Relaxed structures: GaAs0.4375P0.5625/AlAs0.6875P0.3125 on GaAs(110)

Each layer is strained to the substrate's lattice, and an alloy is one quasirandom cell.

A superlattice of the two layers (Al32As36Ga32P28), relaxed in r2SCAN:
128
Lattice="7.9917 0 0 0 11.302 0 0 0 31.2386" pbc="T T T"
Ga 0 0.031 0.915
P 5.986 4.231 0.949
Ga 4.045 5.642 0.884
As 2.011 9.914 0.934
As 5.982 9.913 0.946
Ga 3.997 0.056 1.035
As 2.004 4.234 0.951
Ga 7.941 5.612 0.96
As 7.978 1.45 2.911
Ga 5.949 2.873 2.916
As 4.012 7.041 2.902
As 7.975 7.044 2.938
Ga 1.996 8.452 2.889
Ga 5.995 8.504 2.95
P 4.013 1.453 2.956
Ga 2.046 2.826 2.963
Ga 4.047 0.022 4.866
P 2.005 4.23 4.872
P 5.988 4.233 4.868
Ga 3.998 5.586 4.887
Ga 7.99 5.577 4.899
As 2.006 9.903 4.851
P 5.985 9.903 4.864
Ga 7.94 11.285 4.881
Ga 1.999 2.764 6.735
Ga 5.987 8.425 6.733
P 4.01 1.44 6.772
P 7.977 1.434 6.759
Ga 5.992 2.808 6.772
P 4.01 7.044 6.759
P 7.977 7.042 6.771
Ga 2.003 8.378 6.769
Ga 7.991 0.03 8.667
Ga 3.998 0.068 8.708
As 2.004 4.233 8.698
P 5.986 4.23 8.685
Ga 4.049 5.631 8.662
Ga 7.938 5.622 8.674
As 2.007 9.904 8.69
As 5.986 9.904 8.704
Ga 5.95 2.867 10.641
P 4.012 1.444 10.658
As 7.979 1.444 10.667
Ga 2.045 2.823 10.705
As 4.011 7.04 10.673
As 7.977 7.042 10.67
Ga 1.998 8.455 10.654
Ga 5.994 8.503 10.718
Ga 4.045 0.023 12.58
P 2.007 4.225 12.623
P 5.986 4.23 12.591
Ga 7.988 5.577 12.637
As 2.006 9.908 12.607
P 5.985 9.906 12.63
Ga 7.942 11.284 12.636
Ga 4 5.589 12.657
P 4.013 1.419 14.494
P 7.975 1.418 14.522
Ga 2 2.754 14.484
Ga 5.992 2.783 14.471
P 4.01 7.066 14.529
P 7.977 7.065 14.503
Ga 2 8.387 14.523
Ga 5.991 8.455 14.524
As 1.997 4.248 16.442
As 5.995 4.249 16.446
Al 3.998 5.683 16.449
Al 7.989 5.684 16.423
P 5.995 9.897 16.444
Al 4.042 11.282 16.385
Al 7.945 11.289 16.418
As 1.997 9.902 16.455
As 4.001 1.377 18.402
As 7.987 1.379 18.445
Al 2 2.808 18.42
Al 5.992 2.811 18.428
As 7.983 7.118 18.414
Al 5.995 8.567 18.433
As 4.003 7.117 18.451
Al 1.996 8.533 18.484
As 2 4.248 20.404
As 5.991 4.247 20.406
Al 7.985 5.664 20.383
P 1.997 9.905 20.424
P 5.994 9.904 20.413
Al 3.998 11.232 20.386
Al 4.002 5.691 20.45
Al 7.989 11.255 20.451
As 4.002 1.394 22.348
As 7.984 7.111 22.35
Al 2.041 8.478 22.329
P 7.984 1.389 22.359
Al 1.954 2.77 22.36
Al 6.036 2.779 22.36
P 4.005 7.11 22.361
Al 5.953 8.513 22.357
As 2 4.249 24.315
As 5.991 4.247 24.327
Al 0 5.671 24.327
Al 3.996 5.698 24.284
As 1.996 9.905 24.319
P 5.995 9.902 24.307
Al 4.039 11.268 24.327
Al 7.949 11.292 24.284
As 4.003 1.384 26.32
As 7.985 1.385 26.308
Al 2.002 2.809 26.297
Al 5.99 2.82 26.323
As 4.004 7.114 26.299
As 7.983 7.117 26.302
Al 1.995 8.527 26.342
Al 5.997 8.562 26.287
As 1.999 4.251 28.272
As 5.993 4.25 28.305
Al 4.001 5.686 28.3
Al 7.987 5.663 28.266
P 1.996 9.9 28.288
P 5.995 9.9 28.263
Al 4 11.228 28.292
Al 7.987 11.258 28.317
As 4.003 1.415 30.245
P 7.983 1.408 30.215
Al 1.953 2.775 30.227
P 4.004 7.086 30.212
As 7.986 7.095 30.239
Al 2.048 8.47 30.194
Al 5.946 8.481 30.182
Al 6.037 2.806 30.282
